Relaxed structures from a DFT study of Pd at the coincidence interface of Cu(111) with Ru(0001)

They can include metastable forms and reference structures, such as a clean host or a free molecule. Learned potentials proposed many of the starting structures, and made any amorphous part.

A periodic cell (Cu90PdRu48), relaxed in r2SCAN with the first 25 atoms held:
139
Lattice="8.8487 2.1895 0 -6.3205 6.5684 0 0 0 23.3596" pbc="T T T"
Ru 1.865 1.82 19.224
Ru -0.64 2.51 19.224
Ru 6.286 2.876 19.211
Ru 3.736 3.631 19.201
Ru 1.248 4.398 19.211
Ru -1.245 5.075 19.206
Ru 5.706 5.415 19.201
Ru -3.764 5.81 19.211
Ru 3.176 6.228 19.201
Ru -6.305 6.564 19.224
Ru 0.625 6.946 19.206
Ru -1.931 7.631 19.206
Cu 0.414 1.442 21.442
Cu 3.009 1.428 21.478
Cu 5.542 1.465 21.459
Cu 1.751 3.516 21.503
Cu -0.872 3.696 21.478
Cu 6.797 3.752 21.503
Cu 0.398 5.747 21.459
Cu -4.779 5.815 21.503
Cu -2.171 5.871 21.459
Cu 1.633 7.959 21.478
Cu 4.341 3.645 21.597
Cu -3.459 3.742 21.597
Cu 2.886 5.696 21.597
Cu 1.686 0.739 0.172
Cu -2.118 2.923 0.218
Cu 0.396 2.896 0.173
Cu 2.967 2.903 0.219
Cu 5.528 2.896 0.231
Cu 8.022 2.889 0.173
Cu -3.392 5.144 0.231
Cu -0.875 5.102 0.187
Cu 1.648 5.054 0.232
Cu -2.088 7.304 0.187
Cu 0.425 7.255 0.187
Cu 2.935 7.267 0.218
Cu 4.211 5.094 0.28
Cu -0.839 6.554 2.25
Cu -0.845 2.16 2.254
Cu 1.679 2.186 2.254
Cu 4.225 2.184 2.266
Cu 6.766 2.16 2.259
Cu -2.115 4.367 2.267
Cu 0.401 4.354 2.261
Cu 2.944 4.362 2.294
Cu 5.487 4.359 2.294
Cu 1.692 6.544 2.267
Cu -5.88 6.557 2.253
Cu -3.364 6.58 2.26
Cu 4.219 6.563 2.294
Cu 0.433 1.447 4.323
Cu 5.492 1.448 4.307
Cu 2.95 1.465 4.315
Cu -3.359 3.632 4.345
Cu -0.843 3.616 4.316
Cu 1.68 3.642 4.335
Cu 4.221 3.637 4.345
Cu 6.755 3.619 4.335
Cu -4.611 5.836 4.333
Cu -2.098 5.827 4.307
Cu 0.432 5.822 4.308
Cu 2.962 5.829 4.345
Cu 1.719 8.016 4.313
Cu -0.826 5.057 6.331
Cu -2.12 7.306 6.33
Cu 0.476 7.306 6.328
Cu 1.703 0.729 6.398
Cu -2.096 2.874 6.399
Cu 0.43 2.899 6.399
Cu 2.942 2.929 6.397
Cu 5.484 2.896 6.395
Cu 8.038 2.905 6.398
Cu -3.337 5.091 6.395
Cu 1.698 5.112 6.396
Cu 4.23 5.096 6.411
Cu 3 7.297 6.397
Cu 4.17 2.212 8.441
Cu 6.771 2.22 8.446
Cu -2.079 4.293 8.448
Cu -3.38 6.536 8.447
Pd -0.813 6.557 8.381
Cu 1.776 6.597 8.446
Cu -0.816 2.161 8.495
Cu 1.692 2.183 8.492
Cu 0.479 4.344 8.453
Cu 5.478 4.349 8.481
Cu 2.967 4.396 8.482
Cu 4.266 6.545 8.481
Cu -5.858 6.569 8.492
Cu 2.917 1.32 10.527
Cu 5.378 1.473 10.464
Cu -0.678 3.652 10.539
Cu -2.012 5.714 10.475
Cu 0.537 5.942 10.479
Cu 1.639 8.14 10.532
Cu 0.446 1.449 10.595
Cu -3.295 3.593 10.58
Cu 4.164 3.623 10.575
Cu 1.761 3.667 10.56
Cu 6.707 3.674 10.558
Cu -4.597 5.764 10.558
Cu 3.002 5.896 10.583
Ru 1.472 0.364 12.815
Ru 3.395 2.189 12.827
Ru 0.821 2.882 12.814
Ru 7.818 3.244 12.815
Ru -1.719 3.632 12.827
Ru 5.296 4.001 12.831
Ru 2.734 4.689 12.83
Ru 0.182 5.409 12.849
Ru 4.607 6.558 12.832
Ru 2.11 7.236 12.826
Ru -2.346 6.216 12.852
Ru -0.381 8.001 12.851
Ru 1.894 1.807 14.939
Ru -0.642 2.529 14.94
Ru 6.318 2.899 14.94
Ru 1.261 4.354 14.941
Ru -1.279 5.082 14.929
Ru -3.801 5.815 14.944
Ru 0.635 6.903 14.929
Ru -1.898 7.65 14.927
Ru 2.528 8.73 14.941
Ru 3.79 3.635 14.957
Ru 5.676 5.448 14.959
Ru 3.161 6.175 14.961
Ru 3.363 2.168 17.1
Ru 0.834 2.903 17.098
Ru 7.788 3.258 17.099
Ru -1.688 3.626 17.1
Ru 5.258 3.984 17.117
Ru 2.728 4.73 17.116
Ru 0.2 5.458 17.079
Ru -2.315 6.185 17.08
Ru 4.638 6.549 17.118
Ru -4.845 6.914 17.1
Ru 2.101 7.28 17.101
Ru -0.429 8 17.08

A periodic cell (Cu90PdRu48), relaxed in r2SCAN with the first 25 atoms held:
139
Lattice="8.8487 2.1895 0 -6.3205 6.5684 0 0 0 23.3596" pbc="T T T"
Ru 1.865 1.82 19.224
Ru -0.64 2.51 19.224
Ru 6.286 2.876 19.211
Ru 3.736 3.631 19.201
Ru 1.248 4.398 19.211
Ru -1.245 5.075 19.206
Ru 5.706 5.415 19.201
Ru -3.764 5.81 19.211
Ru 3.176 6.228 19.201
Ru -6.305 6.564 19.224
Ru 0.625 6.946 19.206
Ru -1.931 7.631 19.206
Cu 0.414 1.442 21.442
Cu 3.009 1.428 21.478
Cu 5.542 1.465 21.459
Cu 1.751 3.516 21.503
Cu -0.872 3.696 21.478
Cu 6.797 3.752 21.503
Cu 0.398 5.747 21.459
Cu -4.779 5.815 21.503
Cu -2.171 5.871 21.459
Cu 1.633 7.959 21.478
Cu 4.341 3.645 21.597
Cu -3.459 3.742 21.597
Cu 2.886 5.696 21.597
Cu 1.682 0.746 0.173
Cu -2.121 2.931 0.218
Cu 0.393 2.905 0.174
Cu 2.963 2.911 0.22
Cu 5.524 2.903 0.232
Cu 8.017 2.898 0.174
Cu -0.878 5.11 0.188
Cu 1.643 5.063 0.233
Cu -3.397 5.152 0.229
Cu -2.093 7.312 0.188
Cu 0.42 7.263 0.189
Cu 2.929 7.276 0.219
Cu 4.207 5.102 0.277
Cu -0.852 2.18 2.256
Cu 1.673 2.2 2.254
Cu 4.219 2.198 2.269
Cu 6.758 2.176 2.263
Cu -2.122 4.385 2.268
Cu 0.394 4.37 2.265
Cu 2.936 4.378 2.292
Cu 5.479 4.374 2.289
Cu -5.892 6.574 2.254
Cu -3.372 6.595 2.261
Cu -0.846 6.569 2.253
Cu 1.683 6.559 2.27
Cu 4.21 6.578 2.29
Cu 0.421 1.473 4.323
Cu 2.945 1.483 4.319
Cu 5.482 1.467 4.313
Cu -0.854 3.65 4.324
Cu 6.744 3.645 4.329
Cu -3.373 3.654 4.337
Cu 1.672 3.662 4.334
Cu 4.21 3.66 4.34
Cu 0.419 5.845 4.317
Cu -4.628 5.86 4.327
Cu -2.109 5.851 4.314
Cu 2.95 5.851 4.342
Cu 1.701 8.036 4.321
Cu 1.69 0.764 6.39
Cu -2.111 2.906 6.386
Cu 0.409 2.942 6.398
Cu 5.473 2.926 6.386
Cu 8.021 2.933 6.39
Cu 2.933 2.952 6.391
Cu -3.362 5.12 6.379
Cu -0.843 5.121 6.367
Cu 1.685 5.136 6.393
Cu 4.214 5.124 6.406
Cu -2.11 7.322 6.359
Cu 0.442 7.322 6.36
Cu 2.978 7.326 6.393
Cu 4.163 2.221 8.421
Cu 6.747 2.225 8.43
Cu -2.091 4.333 8.399
Cu -3.374 6.585 8.411
Cu -0.813 6.618 8.363
Cu 1.737 6.633 8.433
Cu -0.839 2.192 8.48
Cu 1.66 2.24 8.472
Cu 0.429 4.432 8.453
Cu 2.942 4.428 8.476
Cu 5.458 4.369 8.472
Cu -5.873 6.604 8.475
Cu 4.249 6.579 8.471
Cu 5.388 1.558 10.416
Cu 2.864 1.417 10.495
Cu -0.69 3.645 10.531
Cu -4.648 5.803 10.536
Pd -2.017 5.793 10.466
Cu 0.525 6.01 10.453
Cu 1.635 8.176 10.529
Cu 0.425 1.477 10.586
Cu -3.336 3.596 10.565
Cu 1.723 3.729 10.553
Cu 4.135 3.659 10.568
Cu 6.697 3.703 10.551
Cu 2.976 5.925 10.574
Ru 3.404 2.179 12.824
Ru 0.828 2.874 12.81
Ru 7.818 3.24 12.809
Ru -1.717 3.626 12.828
Ru 5.295 3.995 12.824
Ru 2.739 4.687 12.826
Ru 0.182 5.397 12.834
Ru 4.611 6.565 12.827
Ru -4.843 6.928 12.811
Ru 2.11 7.235 12.818
Ru -0.389 7.988 12.834
Ru -2.339 6.2 12.919
Ru 1.895 1.805 14.94
Ru -0.637 2.525 14.937
Ru 6.319 2.894 14.932
Ru 1.264 4.348 14.939
Ru -1.271 5.075 14.939
Ru 0.638 6.899 14.92
Ru -1.895 7.652 14.937
Ru 2.528 8.726 14.938
Ru 3.791 3.631 14.953
Ru 5.676 5.443 14.952
Ru -3.806 5.811 14.957
Ru 3.161 6.173 14.956
Ru 3.364 2.167 17.101
Ru 0.835 2.901 17.099
Ru 7.788 3.256 17.097
Ru -1.688 3.622 17.1
Ru 5.258 3.982 17.114
Ru 2.729 4.729 17.116
Ru 0.203 5.457 17.079
Ru -2.315 6.183 17.086
Ru 4.638 6.544 17.119
Ru -4.846 6.914 17.101
Ru 2.101 7.278 17.098
Ru -0.425 7.999 17.08

A periodic cell (Cu90PdRu48), relaxed in r2SCAN with the first 25 atoms held:
139
Lattice="8.8487 2.1895 0 -6.3205 6.5684 0 0 0 23.3596" pbc="T T T"
Ru 1.865 1.82 19.224
Ru -0.64 2.51 19.224
Ru 6.286 2.876 19.211
Ru 3.736 3.631 19.201
Ru 1.248 4.398 19.211
Ru -1.245 5.075 19.206
Ru 5.706 5.415 19.201
Ru -3.764 5.81 19.211
Ru 3.176 6.228 19.201
Ru -6.305 6.564 19.224
Ru 0.625 6.946 19.206
Ru -1.931 7.631 19.206
Cu 0.414 1.442 21.442
Cu 3.009 1.428 21.478
Cu 5.542 1.465 21.459
Cu 1.751 3.516 21.503
Cu -0.872 3.696 21.478
Cu 6.797 3.752 21.503
Cu 0.398 5.747 21.459
Cu -4.779 5.815 21.503
Cu -2.171 5.871 21.459
Cu 1.633 7.959 21.478
Cu 4.341 3.645 21.597
Cu -3.459 3.742 21.597
Cu 2.886 5.696 21.597
Cu 1.685 0.736 0.173
Cu -2.118 2.923 0.218
Cu 0.396 2.896 0.173
Cu 2.966 2.901 0.218
Cu 5.526 2.894 0.23
Cu 8.019 2.889 0.173
Cu -3.393 5.143 0.23
Cu -0.875 5.102 0.188
Cu 1.646 5.053 0.231
Cu -2.09 7.303 0.188
Cu 0.423 7.254 0.188
Cu 2.932 7.266 0.218
Cu 4.21 5.093 0.276
Cu -0.845 2.163 2.252
Cu 1.679 2.181 2.252
Cu 4.225 2.18 2.268
Cu 6.762 2.159 2.262
Cu -2.116 4.368 2.268
Cu 0.4 4.354 2.263
Cu 2.943 4.359 2.288
Cu 5.486 4.358 2.287
Cu 1.687 6.541 2.268
Cu -5.887 6.555 2.252
Cu -3.366 6.577 2.263
Cu -0.841 6.553 2.254
Cu 4.215 6.561 2.288
Cu 0.43 1.444 4.319
Cu 5.489 1.443 4.317
Cu 2.955 1.456 4.319
Cu -3.365 3.632 4.336
Cu -0.844 3.624 4.321
Cu 1.682 3.635 4.326
Cu 4.221 3.636 4.336
Cu 6.754 3.623 4.325
Cu -4.62 5.832 4.325
Cu -2.1 5.825 4.318
Cu 0.427 5.82 4.318
Cu 2.958 5.823 4.336
Cu 1.706 8.009 4.319
Cu 1.704 0.723 6.384
Cu -2.102 2.886 6.385
Cu 0.426 2.902 6.385
Cu 2.952 2.919 6.383
Cu 5.488 2.901 6.384
Cu 8.027 2.897 6.384
Cu -3.352 5.09 6.385
Cu -0.831 5.084 6.368
Cu 1.698 5.098 6.386
Cu 4.226 5.092 6.402
Cu -2.098 7.288 6.366
Cu 0.445 7.286 6.366
Cu 2.983 7.284 6.384
Cu -0.845 2.17 8.445
Cu 1.711 2.193 8.442
Cu 4.198 2.185 8.422
Cu 6.751 2.182 8.431
Cu -2.079 4.327 8.429
Cu 0.453 4.37 8.438
Cu -5.862 6.536 8.442
Cu -3.349 6.535 8.433
Cu -0.82 6.552 8.383
Cu 1.734 6.578 8.426
Cu 5.475 4.348 8.472
Cu 2.965 4.388 8.473
Cu 4.257 6.541 8.473
Cu 5.397 1.438 10.42
Cu -2.008 5.742 10.428
Cu 0.496 5.926 10.431
Cu 2.974 1.323 10.507
Cu -0.716 3.696 10.52
Cu 1.607 8.077 10.511
Pd 0.443 1.444 10.559
Cu -3.296 3.592 10.573
Cu 4.165 3.611 10.568
Cu 6.672 3.648 10.557
Cu 1.758 3.703 10.559
Cu -4.568 5.744 10.557
Cu 2.991 5.893 10.575
Ru 3.391 2.191 12.825
Ru 0.82 2.885 12.832
Ru 7.817 3.244 12.83
Ru -1.719 3.629 12.827
Ru 5.293 4.003 12.832
Ru 2.738 4.69 12.833
Ru 0.186 5.41 12.836
Ru -2.345 6.213 12.838
Ru 4.607 6.555 12.833
Ru -4.845 6.932 12.833
Ru 2.114 7.239 12.826
Ru -0.382 8.004 12.836
Ru 1.895 1.809 14.942
Ru -0.643 2.53 14.942
Ru 6.312 2.897 14.944
Ru 1.262 4.361 14.946
Ru -1.276 5.084 14.921
Ru -3.794 5.811 14.947
Ru 0.633 6.906 14.921
Ru -1.898 7.648 14.919
Ru 2.528 8.729 14.943
Ru 3.788 3.634 14.959
Ru 5.677 5.446 14.96
Ru 3.163 6.177 14.961
Ru 3.365 2.167 17.1
Ru 0.834 2.905 17.099
Ru 7.787 3.257 17.1
Ru -1.688 3.628 17.1
Ru 5.258 3.984 17.118
Ru 2.728 4.731 17.117
Ru 0.199 5.459 17.078
Ru -2.314 6.185 17.079
Ru 4.639 6.549 17.119
Ru -4.844 6.913 17.101
Ru 2.099 7.279 17.1
Ru -0.429 8 17.079

A slab (Cu90PdRu48), relaxed in r2SCAN with the first 25 atoms held:
139
Lattice="8.8487 2.1895 0 -6.3205 6.5684 0 0 0 34.05" pbc="T T F"
Ru 1.866 1.82 12.896
Ru -0.639 2.51 12.896
Ru 6.286 2.876 12.884
Ru 3.737 3.631 12.874
Ru 1.248 4.398 12.884
Ru -1.245 5.075 12.879
Ru 5.706 5.415 12.874
Ru -3.764 5.81 12.884
Ru 3.176 6.228 12.874
Ru -6.305 6.564 12.896
Ru 0.625 6.947 12.879
Ru -1.93 7.631 12.879
Cu 0.414 1.442 15.114
Cu 5.542 1.466 15.132
Cu 0.399 5.747 15.132
Cu -2.17 5.871 15.132
Cu 3.009 1.429 15.15
Cu 1.751 3.516 15.176
Cu -0.872 3.696 15.15
Cu 6.798 3.752 15.176
Cu -4.779 5.815 15.176
Cu 1.633 7.959 15.15
Cu 4.342 3.646 15.269
Cu -3.458 3.742 15.269
Cu 2.887 5.697 15.269
Ru 3.356 2.174 6.508
Ru 0.827 2.901 6.509
Ru 7.784 3.263 6.508
Ru -1.699 3.627 6.508
Ru 5.254 3.995 6.511
Ru 2.726 4.726 6.511
Ru 0.198 5.455 6.505
Ru -2.33 6.186 6.505
Ru 4.624 6.55 6.511
Ru -4.856 6.918 6.508
Ru 2.098 7.281 6.508
Ru -0.433 8.01 6.505
Ru 1.885 1.807 8.613
Ru -0.643 2.535 8.613
Ru 6.309 2.903 8.607
Ru 3.78 3.633 8.606
Ru 1.255 4.361 8.607
Ru -1.275 5.088 8.6
Ru 5.677 5.453 8.606
Ru -3.803 5.819 8.607
Ru 3.152 6.186 8.605
Ru 0.624 6.917 8.6
Ru -1.909 7.647 8.6
Ru 2.519 8.741 8.613
Ru 3.361 2.171 10.775
Ru 0.833 2.907 10.78
Ru 7.784 3.262 10.781
Ru -1.691 3.63 10.776
Ru 5.255 3.99 10.789
Ru 2.728 4.734 10.787
Ru 0.201 5.462 10.754
Ru -2.319 6.185 10.754
Ru 4.636 6.55 10.788
Ru -4.848 6.915 10.781
Ru 2.1 7.283 10.776
Ru -0.432 8.005 10.754
Cu 1.681 0.728 17.214
Cu 0.393 2.888 17.214
Cu 8.015 2.882 17.213
Cu -0.878 5.094 17.23
Cu 0.42 7.247 17.23
Cu -2.094 7.295 17.23
Cu -2.122 2.915 17.258
Cu 2.961 2.893 17.258
Cu 5.521 2.886 17.271
Cu 1.644 5.046 17.27
Cu -3.395 5.135 17.272
Cu 4.205 5.085 17.315
Cu 2.929 7.259 17.259
Cu 6.749 2.147 19.311
Cu -0.856 2.152 19.301
Cu 1.669 2.168 19.301
Cu 4.212 2.166 19.317
Cu 0.391 4.341 19.31
Cu 2.932 4.347 19.334
Cu 5.473 4.345 19.334
Cu -2.126 4.355 19.317
Cu -5.901 6.541 19.3
Cu -0.854 6.539 19.305
Cu 1.675 6.53 19.316
Cu 4.205 6.547 19.334
Cu -3.379 6.562 19.311
Cu 0.407 1.425 21.371
Cu 2.935 1.431 21.379
Cu 5.466 1.424 21.376
Cu -3.384 3.614 21.39
Cu -0.861 3.611 21.378
Cu 1.664 3.614 21.382
Cu 4.2 3.615 21.39
Cu 6.731 3.609 21.38
Cu -4.646 5.809 21.381
Cu -2.122 5.807 21.378
Cu 0.405 5.802 21.375
Cu 2.936 5.804 21.388
Cu 1.678 7.991 21.378
Cu 1.666 0.692 23.444
Cu -2.122 2.878 23.448
Cu 0.401 2.88 23.443
Cu 2.93 2.883 23.443
Cu 5.464 2.879 23.447
Cu 7.99 2.88 23.442
Cu -3.39 5.071 23.448
Cu -0.862 5.072 23.443
Cu 1.666 5.073 23.447
Cu -2.123 7.261 23.442
Cu 0.405 7.26 23.442
Cu 2.934 7.261 23.447
Cu 4.197 5.073 23.451
Cu -0.863 2.138 25.508
Cu 1.665 2.145 25.498
Cu 4.193 2.142 25.497
Cu 6.717 2.146 25.504
Cu -2.127 4.332 25.503
Cu 0.399 4.33 25.5
Cu 2.931 4.333 25.501
Cu 5.457 4.335 25.505
Cu -5.912 6.526 25.505
Cu -3.387 6.523 25.501
Cu -0.858 6.524 25.505
Cu 1.666 6.516 25.504
Cu 4.191 6.526 25.511
Cu 2.927 1.415 27.544
Cu -3.39 3.607 27.55
Cu -0.867 3.598 27.548
Cu 1.67 3.602 27.545
Cu 4.193 3.596 27.546
Cu -2.121 5.788 27.547
Cu 0.421 1.446 27.559
Cu 5.418 1.41 27.556
Cu 6.699 3.633 27.561
Cu -4.614 5.795 27.56
Cu 0.384 5.753 27.557
Cu 2.952 5.756 27.56
Pd 1.666 7.978 27.648

A slab (Cu90PdRu48), relaxed in r2SCAN with the first 25 atoms held:
139
Lattice="8.8487 2.1895 0 -6.3205 6.5684 0 0 0 34.05" pbc="T T F"
Ru 1.866 1.82 12.896
Ru -0.639 2.51 12.896
Ru 6.286 2.876 12.884
Ru 3.737 3.631 12.874
Ru 1.248 4.398 12.884
Ru -1.245 5.075 12.879
Ru 5.706 5.415 12.874
Ru -3.764 5.81 12.884
Ru 3.176 6.228 12.874
Ru -6.305 6.564 12.896
Ru 0.625 6.947 12.879
Ru -1.93 7.631 12.879
Cu 0.414 1.442 15.114
Cu 5.542 1.466 15.132
Cu 0.399 5.747 15.132
Cu -2.17 5.871 15.132
Cu 3.009 1.429 15.15
Cu 1.751 3.516 15.176
Cu -0.872 3.696 15.15
Cu 6.798 3.752 15.176
Cu -4.779 5.815 15.176
Cu 1.633 7.959 15.15
Cu 4.342 3.646 15.269
Cu -3.458 3.742 15.269
Cu 2.887 5.697 15.269
Ru 3.356 2.173 6.509
Ru 0.827 2.9 6.509
Ru 7.784 3.263 6.509
Ru -1.7 3.627 6.509
Ru 5.253 3.995 6.512
Ru 2.726 4.726 6.511
Ru 0.198 5.454 6.506
Ru -2.33 6.185 6.506
Ru 4.624 6.549 6.511
Ru -4.857 6.917 6.509
Ru 2.098 7.28 6.508
Ru -0.434 8.009 6.506
Ru 1.884 1.807 8.613
Ru -0.643 2.534 8.613
Ru 6.308 2.902 8.607
Ru 3.78 3.632 8.605
Ru 1.255 4.361 8.607
Ru -1.275 5.088 8.6
Ru 5.676 5.453 8.605
Ru -3.803 5.819 8.607
Ru 3.151 6.186 8.605
Ru 0.624 6.917 8.6
Ru -1.909 7.646 8.6
Ru 2.519 8.74 8.613
Ru 3.361 2.171 10.775
Ru 0.833 2.907 10.78
Ru 7.784 3.262 10.781
Ru -1.691 3.63 10.776
Ru 5.255 3.989 10.789
Ru 2.728 4.734 10.788
Ru 0.201 5.462 10.753
Ru -2.319 6.185 10.754
Ru 4.635 6.55 10.787
Ru -4.848 6.915 10.781
Ru 2.1 7.283 10.776
Ru -0.433 8.005 10.754
Cu 1.682 0.729 17.212
Cu 0.393 2.89 17.214
Cu 8.016 2.883 17.212
Cu -0.877 5.095 17.231
Cu 0.419 7.248 17.23
Cu -2.093 7.295 17.229
Cu -2.122 2.917 17.258
Cu 2.963 2.893 17.256
Cu 5.521 2.888 17.269
Cu 1.643 5.047 17.27
Cu -3.394 5.135 17.272
Cu 4.205 5.086 17.313
Cu 2.929 7.259 17.257
Cu -0.855 2.155 19.299
Cu 1.671 2.17 19.297
Cu 4.216 2.168 19.314
Cu 6.75 2.151 19.308
Cu 0.392 4.345 19.313
Cu 2.932 4.347 19.331
Cu 5.473 4.35 19.332
Cu -2.124 4.357 19.319
Cu -5.899 6.544 19.296
Cu -0.853 6.542 19.307
Cu 1.675 6.531 19.314
Cu 4.204 6.549 19.331
Cu -3.376 6.563 19.309
Cu 0.41 1.43 21.364
Cu 2.942 1.436 21.371
Cu 5.471 1.429 21.378
Cu -3.385 3.621 21.389
Cu -0.86 3.614 21.381
Cu 1.665 3.614 21.381
Cu 4.201 3.619 21.385
Cu 6.729 3.618 21.374
Cu -4.643 5.812 21.374
Cu -2.12 5.81 21.381
Cu 0.406 5.806 21.381
Cu 2.935 5.802 21.381
Cu 1.678 7.995 21.369
Cu 1.688 0.709 23.416
Cu -2.127 2.892 23.448
Cu 0.402 2.881 23.447
Cu 2.935 2.889 23.443
Cu 5.461 2.887 23.443
Cu 7.975 2.896 23.416
Cu -0.86 5.075 23.449
Cu 1.664 5.068 23.448
Cu 4.198 5.074 23.448
Cu 2.935 7.245 23.419
Cu -2.113 7.267 23.444
Cu 0.412 7.265 23.447
Cu -3.389 5.082 23.451
Cu 6.686 2.146 25.513
Cu -0.88 2.182 25.515
Cu 1.684 2.183 25.513
Cu 4.194 2.151 25.507
Cu -2.123 4.342 25.514
Cu 0.399 4.337 25.513
Cu 2.934 4.339 25.51
Cu 5.46 4.335 25.51
Pd -5.916 6.528 25.531
Cu -3.349 6.529 25.514
Cu -0.858 6.524 25.512
Cu 1.649 6.494 25.515
Cu 4.218 6.496 25.516
Cu 2.93 1.419 27.559
Cu 5.45 1.414 27.564
Cu 0.405 1.454 27.611
Cu -3.38 3.598 27.566
Cu -0.86 3.611 27.57
Cu 1.671 3.618 27.565
Cu 4.197 3.606 27.552
Cu 6.725 3.603 27.56
Cu -4.621 5.777 27.61
Cu -2.12 5.793 27.569
Cu 0.4 5.794 27.569
Cu 2.935 5.797 27.56
Cu 1.637 7.967 27.61

A slab (Cu91PdRu48), relaxed in r2SCAN with the first 25 atoms held:
140
Lattice="8.8487 2.1895 0 -6.3205 6.5684 0 0 0 34.05" pbc="T T F"
Ru 1.866 1.82 12.896
Ru -0.639 2.51 12.896
Ru 6.286 2.876 12.884
Ru 3.737 3.631 12.874
Ru 1.248 4.398 12.884
Ru -1.245 5.075 12.879
Ru 5.706 5.415 12.874
Ru -3.764 5.81 12.884
Ru 3.176 6.228 12.874
Ru -6.305 6.564 12.896
Ru 0.625 6.947 12.879
Ru -1.93 7.631 12.879
Cu 0.414 1.442 15.114
Cu 5.542 1.466 15.132
Cu 0.399 5.747 15.132
Cu -2.17 5.871 15.132
Cu 3.009 1.429 15.15
Cu 1.751 3.516 15.176
Cu -0.872 3.696 15.15
Cu 6.798 3.752 15.176
Cu -4.779 5.815 15.176
Cu 1.633 7.959 15.15
Cu 4.342 3.646 15.269
Cu -3.458 3.742 15.269
Cu 2.887 5.697 15.269
Pd 2.52 8.738 4.438
Ru 3.355 2.17 6.508
Ru 0.831 2.909 6.503
Ru 7.761 3.29 6.495
Ru -1.697 3.623 6.507
Ru 5.26 3.993 6.51
Ru 2.728 4.73 6.51
Ru 0.203 5.457 6.504
Ru -2.332 6.187 6.505
Ru 4.631 6.543 6.506
Ru -4.819 6.926 6.49
Ru 2.09 7.245 6.494
Ru -0.441 8.007 6.501
Ru 1.888 1.809 8.615
Ru -0.643 2.538 8.615
Ru 6.305 2.904 8.61
Ru 3.78 3.632 8.603
Ru 1.255 4.358 8.602
Ru -1.274 5.088 8.597
Ru 5.676 5.455 8.601
Ru -3.8 5.819 8.608
Ru 3.153 6.183 8.607
Ru 0.623 6.914 8.601
Ru -1.905 7.647 8.596
Ru 2.52 8.74 8.614
Ru 0.202 5.462 10.749
Ru -2.318 6.186 10.749
Ru 3.362 2.17 10.771
Ru 0.833 2.906 10.787
Ru 7.784 3.263 10.777
Ru -1.692 3.63 10.771
Ru 5.255 3.99 10.784
Ru 2.728 4.735 10.784
Ru 4.636 6.55 10.794
Ru -4.846 6.915 10.777
Ru 2.1 7.282 10.771
Ru -0.432 8.005 10.76
Cu 1.681 0.729 17.212
Cu 0.393 2.89 17.212
Cu 8.016 2.883 17.212
Cu -0.878 5.096 17.23
Cu 0.42 7.249 17.228
Cu -2.094 7.296 17.229
Cu -2.122 2.917 17.258
Cu 2.962 2.894 17.257
Cu 5.521 2.888 17.27
Cu 1.644 5.048 17.27
Cu -3.395 5.136 17.27
Cu 4.206 5.087 17.314
Cu 2.929 7.26 17.257
Cu -0.855 2.154 19.299
Cu 1.67 2.171 19.298
Cu 4.213 2.169 19.315
Cu 6.75 2.15 19.309
Cu 0.392 4.344 19.308
Cu 5.475 4.348 19.332
Cu -2.125 4.358 19.315
Cu 2.933 4.35 19.331
Cu -5.899 6.544 19.298
Cu -0.852 6.543 19.303
Cu 1.676 6.532 19.314
Cu -3.378 6.564 19.31
Cu 4.205 6.55 19.332
Cu 0.409 1.427 21.368
Cu 2.936 1.434 21.374
Cu 5.468 1.427 21.374
Cu -3.384 3.617 21.386
Cu -0.861 3.613 21.374
Cu 1.666 3.617 21.377
Cu 4.201 3.617 21.385
Cu 6.733 3.612 21.378
Cu -4.645 5.812 21.378
Cu -2.12 5.81 21.374
Cu 0.406 5.804 21.374
Cu 2.937 5.807 21.386
Cu 1.679 7.994 21.374
Cu 1.67 0.699 23.439
Cu -2.122 2.884 23.442
Cu 0.404 2.885 23.439
Cu 2.932 2.887 23.442
Cu 5.463 2.885 23.442
Cu 7.992 2.885 23.439
Cu -3.386 5.077 23.442
Cu -0.859 5.075 23.438
Cu 1.668 5.075 23.442
Cu 4.198 5.076 23.447
Cu -2.122 7.266 23.438
Cu 0.407 7.265 23.438
Cu 2.935 7.266 23.443
Cu -0.861 2.148 25.497
Cu 1.666 2.149 25.497
Cu 4.195 2.149 25.497
Cu 6.724 2.148 25.497
Cu -2.125 4.338 25.498
Cu 0.402 4.337 25.497
Cu 2.93 4.338 25.5
Cu 5.459 4.337 25.5
Cu -5.917 6.528 25.498
Cu -3.389 6.529 25.497
Cu -0.861 6.528 25.495
Cu 1.667 6.528 25.497
Cu 4.196 6.528 25.5
Cu 0.403 1.416 27.539
Cu 2.931 1.416 27.538
Cu 5.459 1.416 27.538
Cu -3.389 3.605 27.541
Cu -0.861 3.605 27.539
Cu 1.666 3.605 27.539
Cu 4.195 3.605 27.541
Cu 6.724 3.605 27.54
Cu -4.653 5.795 27.539
Cu -2.125 5.795 27.538
Cu 0.403 5.795 27.538
Cu 2.931 5.795 27.541
Cu 1.667 7.984 27.539
